Relaxed structures from a DFT study of one Ag atom on free-standing monolayer 1H-MoS2 with three empty S columns about one ring

They can include metastable forms and reference structures, such as a clean host or a free molecule. Learned potentials proposed many of the starting structures, and made any amorphous part.

A slab (Mo27S48), relaxed in r2SCAN+rVV10:
75
Lattice="14.2758 8.2421 0 -14.2758 8.2421 0 0 0 17" pbc="T T F"
S -0.002 3.437 6.925
S 3.162 9.16 6.95
S -1.517 11.978 6.947
S 1.513 11.978 6.947
S -2.853 14.791 6.92
S 2.848 14.791 6.921
S -3.131 3.557 6.96
S 3.128 3.558 6.96
S 6.364 3.674 6.956
S -1.589 6.349 6.955
S 1.586 6.349 6.954
S -4.784 6.397 6.954
S 4.78 6.397 6.954
S -8.04 6.452 6.962
S 8.036 6.452 6.962
S -0.002 9.137 6.952
S -9.657 9.177 6.96
S -6.368 9.173 6.952
S -3.166 9.16 6.95
S 6.365 9.173 6.952
S 9.653 9.177 6.96
S 7.908 11.917 6.956
S -4.688 11.953 6.959
S 4.684 11.953 6.959
Mo -3.008 1.755 8.5
Mo -0.001 1.765 8.5
Mo 3.005 1.755 8.5
Mo -1.568 4.485 8.5
Mo 1.564 4.485 8.5
Mo -4.757 4.553 8.5
Mo 4.753 4.553 8.5
Mo -6.394 7.334 8.5
Mo -3.178 7.307 8.5
Mo -0.002 7.284 8.5
Mo 3.175 7.307 8.5
Mo 6.39 7.335 8.5
Mo -9.687 7.375 8.5
Mo 9.683 7.375 8.5
Mo -7.97 10.082 8.5
Mo -4.748 10.094 8.5
Mo -1.57 10.085 8.5
Mo 1.567 10.085 8.5
Mo 4.744 10.094 8.5
Mo 7.966 10.082 8.5
Mo -6.291 12.849 8.5
Mo 6.288 12.849 8.5
Mo -3.062 12.899 8.5
Mo 3.058 12.899 8.5
Mo -0.002 12.953 8.5
Mo -1.314 15.496 8.5
Mo 1.308 15.496 8.5
S -3.131 3.557 10.04
S 3.128 3.557 10.04
S 6.364 3.674 10.044
S -1.589 6.349 10.045
S 1.586 6.349 10.045
S -4.784 6.397 10.046
S 4.78 6.397 10.046
S -8.04 6.452 10.038
S 8.036 6.452 10.038
S -0.002 9.137 10.048
S -9.657 9.177 10.04
S -6.368 9.173 10.048
S -3.166 9.16 10.05
S 3.162 9.16 10.05
S 6.364 9.173 10.048
S 9.653 9.177 10.04
S 7.908 11.917 10.044
S -4.688 11.953 10.041
S 4.684 11.953 10.041
S -0.002 3.437 10.075
S -1.517 11.978 10.053
S 1.513 11.978 10.053
S -2.852 14.791 10.08
S 2.848 14.792 10.079

A slab (Mo27S48), relaxed in r2SCAN+rVV10:
75
Lattice="14.2758 8.2421 0 -14.2758 8.2421 0 0 0 17" pbc="T T F"
S 0.048 3.384 6.917
S -11.391 6.585 6.907
S -2.901 14.763 6.918
S -3.124 3.555 6.963
S 3.15 3.577 6.954
S -6.362 3.682 6.956
S 6.37 3.679 6.954
S -1.566 6.32 6.961
S -4.767 6.397 6.952
S 1.595 6.351 6.956
S 4.782 6.411 6.952
S -8.021 6.456 6.962
S 8.026 6.451 6.961
S -3.154 9.149 6.952
S 0.006 9.14 6.954
S -9.634 9.188 6.952
S -6.358 9.171 6.951
S 3.162 9.175 6.951
S 6.359 9.185 6.952
S 9.641 9.182 6.963
S -4.696 11.94 6.956
S -1.516 11.98 6.954
S 1.509 12.004 6.952
S 4.681 11.973 6.962
Mo 0.202 1.707 8.5
Mo -3.03 1.758 8.5
Mo 3.037 1.779 8.5
Mo -1.54 4.44 8.5
Mo 1.58 4.482 8.5
Mo -7.981 4.616 8.5
Mo -4.748 4.557 8.5
Mo 4.767 4.567 8.5
Mo -6.377 7.335 8.5
Mo -3.16 7.293 8.5
Mo 0.011 7.281 8.5
Mo 3.178 7.318 8.5
Mo 6.387 7.345 8.5
Mo -12.84 7.423 8.5
Mo -9.663 7.388 8.5
Mo 9.666 7.368 8.5
Mo -7.958 10.088 8.5
Mo -4.741 10.085 8.5
Mo -1.565 10.085 8.5
Mo 1.567 10.102 8.5
Mo 4.742 10.11 8.5
Mo 7.962 10.088 8.5
Mo -6.293 12.846 8.5
Mo -3.085 12.887 8.5
Mo 3.053 12.929 8.5
Mo -0.015 12.977 8.5
Mo -1.373 15.47 8.501
S -3.124 3.555 10.037
S 3.15 3.577 10.047
S -6.362 3.682 10.044
S 6.37 3.679 10.047
S -1.566 6.32 10.039
S -4.767 6.397 10.048
S 1.595 6.351 10.045
S 4.782 6.411 10.049
S -8.021 6.456 10.038
S 8.026 6.451 10.039
S -3.154 9.149 10.049
S 0.006 9.14 10.047
S -9.634 9.188 10.048
S -6.358 9.17 10.05
S 3.162 9.175 10.05
S 6.359 9.185 10.048
S 9.641 9.183 10.037
S -4.696 11.94 10.045
S -1.516 11.98 10.047
S 1.509 12.005 10.048
S 4.681 11.973 10.038
S 0.048 3.384 10.083
S -11.391 6.585 10.093
S -2.901 14.763 10.084

A slab (Mo27S48), relaxed in r2SCAN+rVV10:
75
Lattice="14.2758 8.2421 0 -14.2758 8.2421 0 0 0 17" pbc="T T F"
S -0.053 3.395 6.917
S 11.387 6.595 6.907
S 2.896 14.773 6.916
S -3.155 3.588 6.954
S 3.119 3.567 6.963
S -6.375 3.69 6.954
S 6.357 3.692 6.956
S 1.562 6.331 6.961
S -4.787 6.422 6.951
S -1.6 6.362 6.956
S 4.763 6.408 6.952
S -8.031 6.462 6.961
S 8.017 6.467 6.962
S -9.647 9.193 6.963
S -6.364 9.195 6.952
S -3.167 9.186 6.951
S -0.011 9.15 6.954
S 3.149 9.16 6.951
S 6.353 9.181 6.951
S 9.63 9.198 6.952
S -4.686 11.984 6.962
S -1.514 12.015 6.952
S 1.51 11.991 6.953
S 4.691 11.951 6.955
Mo -0.206 1.718 8.5
Mo -3.042 1.79 8.5
Mo 3.025 1.768 8.5
Mo -1.585 4.493 8.5
Mo 1.536 4.451 8.5
Mo -7.988 4.615 8.5
Mo -4.772 4.578 8.5
Mo 4.743 4.568 8.5
Mo 7.976 4.627 8.5
Mo -3.183 7.329 8.5
Mo -0.016 7.292 8.5
Mo 3.155 7.304 8.5
Mo 6.372 7.346 8.5
Mo -9.672 7.379 8.5
Mo -6.392 7.355 8.5
Mo 9.659 7.399 8.5
Mo 12.837 7.43 8.5
Mo -7.967 10.098 8.5
Mo -4.747 10.12 8.5
Mo -1.573 10.113 8.5
Mo 1.56 10.095 8.5
Mo 4.736 10.096 8.5
Mo 7.953 10.099 8.5
Mo -3.058 12.94 8.5
Mo 3.08 12.898 8.5
Mo 0.009 12.988 8.5
Mo 1.367 15.48 8.5
S -3.155 3.588 10.047
S 3.119 3.566 10.037
S -6.375 3.69 10.046
S 6.357 3.692 10.044
S 1.562 6.331 10.039
S -4.787 6.422 10.049
S -1.6 6.362 10.045
S 4.763 6.408 10.048
S -8.031 6.462 10.039
S 8.016 6.467 10.038
S -9.647 9.193 10.037
S -6.364 9.195 10.048
S -3.167 9.186 10.049
S -0.011 9.151 10.046
S 3.149 9.16 10.049
S 6.353 9.181 10.049
S 9.63 9.198 10.048
S -4.686 11.984 10.038
S -1.514 12.015 10.048
S 1.51 11.991 10.046
S 4.691 11.951 10.044
S -0.053 3.395 10.083
S 11.387 6.595 10.093
S 2.896 14.774 10.083

A slab (Mo27S48), relaxed in r2SCAN+rVV10:
75
Lattice="14.2758 8.2421 0 -14.2758 8.2421 0 0 0 17" pbc="T T F"
S -0.016 3.342 6.914
S -11.392 6.586 6.911
S 11.377 6.595 6.914
S -3.13 3.553 6.954
S 3.105 3.553 6.954
S -6.369 3.684 6.955
S 6.345 3.686 6.956
S -1.588 6.334 6.962
S 1.561 6.331 6.963
S -4.775 6.405 6.954
S 4.751 6.405 6.954
S -8.025 6.461 6.962
S 8.002 6.461 6.962
S -9.664 9.19 6.956
S -6.37 9.188 6.954
S -3.165 9.178 6.954
S -0.013 9.157 6.956
S 3.14 9.176 6.954
S 6.346 9.186 6.954
S 9.639 9.188 6.954
S -4.696 11.977 6.963
S -1.518 12.03 6.955
S 1.491 12.028 6.957
S 4.674 11.973 6.963
Mo -3.014 1.747 8.5
Mo -0.034 1.663 8.5
Mo 2.988 1.75 8.5
Mo -1.567 4.443 8.5
Mo 1.54 4.44 8.5
Mo -7.986 4.618 8.5
Mo -4.755 4.557 8.5
Mo 4.731 4.558 8.5
Mo 7.963 4.62 8.5
Mo -6.385 7.346 8.5
Mo -3.174 7.313 8.5
Mo -0.013 7.289 8.5
Mo 3.148 7.311 8.5
Mo 6.361 7.345 8.5
Mo -12.843 7.43 8.5
Mo -9.672 7.387 8.5
Mo 9.649 7.388 8.5
Mo 12.819 7.454 8.501
Mo -7.981 10.094 8.5
Mo -4.751 10.113 8.5
Mo -1.575 10.12 8.501
Mo 1.55 10.119 8.5
Mo 4.727 10.11 8.5
Mo 7.957 10.093 8.5
Mo -3.069 12.941 8.5
Mo 3.047 12.937 8.5
Mo -0.016 13.034 8.5
S -3.13 3.553 10.047
S 3.105 3.553 10.046
S -6.369 3.685 10.045
S 6.345 3.686 10.045
S -1.588 6.333 10.038
S 1.562 6.331 10.038
S -4.775 6.405 10.047
S 4.75 6.405 10.047
S -8.025 6.461 10.038
S 8.002 6.461 10.039
S -9.664 9.19 10.044
S -6.37 9.187 10.046
S -3.165 9.178 10.047
S -0.013 9.157 10.045
S 3.14 9.176 10.047
S 6.346 9.186 10.047
S 9.639 9.187 10.047
S -4.696 11.977 10.038
S -1.518 12.03 10.046
S 1.491 12.028 10.044
S 4.674 11.973 10.038
S -0.016 3.341 10.087
S -11.392 6.586 10.089
S 11.377 6.595 10.087

A slab (AgMo27S48, net moment 1 μB), relaxed in r2SCAN+rVV10:
76
Lattice="14.2758 8.2421 0 -14.2758 8.2421 0 0 0 17" pbc="T T F"
S 0.049 3.378 6.654
S -3.096 3.533 6.698
S 3.156 3.566 6.676
S -6.344 3.663 6.699
S -1.561 6.311 6.693
S 1.602 6.348 6.678
S -8.025 6.442 6.7
S -4.761 6.373 6.69
S 4.79 6.404 6.677
S 8.029 6.438 6.693
S -11.421 6.594 6.656
S -6.358 9.149 6.68
S -3.151 9.134 6.677
S 0.015 9.135 6.678
S -9.639 9.171 6.683
S 3.173 9.173 6.68
S 6.376 9.178 6.69
S 9.668 9.156 6.698
S -7.904 11.904 6.678
S -4.697 11.922 6.678
S -1.511 11.968 6.676
S 1.513 12.004 6.683
S 4.684 11.971 6.7
S -2.902 14.752 6.654
Mo -3.006 1.735 8.249
Mo 0.223 1.693 8.249
Mo 3.035 1.773 8.232
Mo -1.526 4.435 8.238
Mo -4.728 4.535 8.242
Mo 1.592 4.481 8.227
Mo -7.973 4.603 8.238
Mo 4.772 4.557 8.224
Mo -6.375 7.318 8.234
Mo -3.154 7.282 8.231
Mo 0.02 7.277 8.225
Mo 3.186 7.313 8.225
Mo 6.392 7.332 8.231
Mo 9.672 7.346 8.238
Mo -12.888 7.443 8.244
Mo -9.673 7.379 8.237
Mo -7.958 10.072 8.228
Mo -4.74 10.068 8.225
Mo -1.56 10.073 8.224
Mo 1.574 10.098 8.228
Mo 4.75 10.104 8.234
Mo 7.984 10.069 8.242
Mo -6.293 12.829 8.225
Mo -3.085 12.864 8.227
Mo 3.048 12.93 8.237
Mo -0.019 12.969 8.232
Mo -1.355 15.444 8.249
S 0.079 3.412 9.818
S -3.095 3.546 9.786
S 3.16 3.574 9.772
S -6.35 3.666 9.783
S -1.556 6.321 9.77
S -8.023 6.445 9.773
S -4.759 6.383 9.78
S 1.604 6.351 9.769
S 4.786 6.4 9.775
S 8.023 6.429 9.77
S -11.416 6.591 9.828
S -3.15 9.139 9.775
S 0.012 9.133 9.772
S 9.657 9.149 9.786
S -9.636 9.177 9.781
S -6.356 9.156 9.777
S 3.168 9.168 9.777
S 6.368 9.172 9.78
S -7.904 11.907 9.772
S -4.698 11.919 9.769
S -1.515 11.96 9.772
S 1.51 11.999 9.781
S 4.682 11.967 9.773
S -2.916 14.709 9.818
Ag -1.275 0.735 10.346

A slab (AgMo27S48, net moment 1 μB), relaxed in r2SCAN+rVV10:
76
Lattice="14.2758 8.2421 0 -14.2758 8.2421 0 0 0 17" pbc="T T F"
S -0.001 3.284 6.659
S -3.124 3.538 6.685
S 3.123 3.538 6.685
S -6.358 3.674 6.68
S 6.356 3.674 6.68
S -1.567 6.3 6.702
S 1.565 6.3 6.703
S -7.978 6.442 6.68
S -4.746 6.389 6.682
S 4.743 6.389 6.682
S 7.975 6.442 6.679
S -11.326 6.583 6.655
S 11.322 6.581 6.655
S -0.001 9.145 6.701
S -9.61 9.179 6.678
S -6.336 9.174 6.679
S -3.14 9.161 6.692
S 3.138 9.161 6.692
S 6.333 9.175 6.679
S 9.608 9.179 6.678
S -4.687 11.963 6.694
S -1.514 12.022 6.699
S 1.512 12.022 6.699
S 4.684 11.963 6.694
Mo 0.002 1.588 8.246
Mo -1.555 4.403 8.239
Mo 1.553 4.403 8.239
Mo -4.745 4.542 8.23
Mo 4.743 4.543 8.23
Mo -7.965 4.607 8.226
Mo 7.963 4.607 8.226
Mo -6.351 7.331 8.227
Mo -3.151 7.29 8.236
Mo -0.001 7.264 8.241
Mo 3.149 7.29 8.236
Mo 6.348 7.331 8.227
Mo -9.599 7.367 8.228
Mo 9.597 7.366 8.228
Mo -12.698 7.578 8.25
Mo 12.695 7.575 8.249
Mo -11.222 9.971 8.234
Mo 11.221 9.97 8.233
Mo -7.944 10.083 8.226
Mo -4.731 10.097 8.233
Mo -1.564 10.109 8.244
Mo 1.562 10.109 8.244
Mo 4.728 10.098 8.233
Mo 7.942 10.083 8.226
Mo -3.079 12.931 8.239
Mo 3.076 12.932 8.239
Mo -0.001 12.998 8.249
S -0.001 3.288 9.831
S -3.131 3.537 9.783
S 3.129 3.537 9.783
S -6.361 3.672 9.774
S 6.359 3.672 9.774
S -1.572 6.299 9.775
S 1.57 6.3 9.775
S -7.974 6.442 9.771
S -4.753 6.388 9.779
S 4.751 6.388 9.779
S 7.972 6.442 9.771
S -11.282 6.592 9.819
S 11.279 6.591 9.818
S -0.001 9.139 9.785
S -9.6 9.179 9.774
S -6.341 9.173 9.776
S -3.149 9.157 9.782
S 3.147 9.157 9.782
S 6.339 9.173 9.777
S 9.599 9.178 9.773
S -4.697 11.962 9.771
S -1.525 12.018 9.786
S 1.523 12.018 9.787
S 4.695 11.963 9.771
Ag -0.001 15.003 10.345

A slab (Mo27S48), relaxed in r2SCAN+rVV10:
75
Lattice="14.2758 8.2421 0 -14.2758 8.2421 0 0 0 17" pbc="T T F"
S 0 3.341 6.907
S -11.334 6.61 6.919
S 11.326 6.605 6.92
S -3.133 3.56 6.952
S 3.132 3.562 6.952
S -6.366 3.692 6.953
S 6.363 3.692 6.954
S -1.574 6.324 6.961
S 1.572 6.325 6.961
S -4.757 6.407 6.95
S 4.755 6.408 6.95
S -7.988 6.463 6.956
S 7.984 6.463 6.956
S -0.001 9.149 6.956
S -9.611 9.196 6.953
S -6.341 9.192 6.951
S -3.15 9.172 6.952
S 3.148 9.173 6.952
S 6.338 9.194 6.951
S 9.609 9.196 6.954
S -4.685 11.982 6.961
S -1.511 12.016 6.963
S 1.509 12.017 6.963
S 4.681 11.984 6.962
Mo 0.013 1.667 8.501
Mo -1.559 4.436 8.499
Mo 1.559 4.438 8.499
Mo -7.973 4.627 8.5
Mo -4.751 4.563 8.5
Mo 4.749 4.564 8.5
Mo 7.97 4.626 8.5
Mo -3.157 7.308 8.499
Mo -0.001 7.281 8.499
Mo 3.155 7.309 8.5
Mo -9.613 7.385 8.501
Mo -6.358 7.35 8.5
Mo 6.355 7.351 8.5
Mo 9.609 7.384 8.501
Mo -12.706 7.587 8.504
Mo 12.703 7.572 8.504
Mo -11.225 9.999 8.5
Mo 11.224 9.997 8.5
Mo -7.945 10.102 8.5
Mo -4.73 10.115 8.5
Mo -1.567 10.109 8.5
Mo 1.565 10.109 8.5
Mo 4.728 10.117 8.5
Mo 7.943 10.102 8.5
Mo -3.07 12.944 8.501
Mo 3.065 12.947 8.501
Mo -0.002 12.995 8.5
S -3.132 3.561 10.047
S 3.131 3.563 10.048
S -6.366 3.692 10.046
S 6.363 3.692 10.047
S -1.574 6.324 10.038
S 1.572 6.325 10.038
S -4.757 6.407 10.049
S 4.754 6.408 10.049
S -7.987 6.463 10.045
S 7.983 6.463 10.045
S -0.001 9.149 10.043
S -9.611 9.198 10.047
S -6.34 9.192 10.049
S -3.15 9.171 10.047
S 3.148 9.172 10.048
S 6.338 9.193 10.049
S 9.609 9.197 10.046
S -4.685 11.982 10.039
S -1.511 12.015 10.038
S 1.509 12.015 10.038
S 4.681 11.984 10.039
S 0 3.341 10.092
S -11.332 6.61 10.085
S 11.323 6.605 10.086
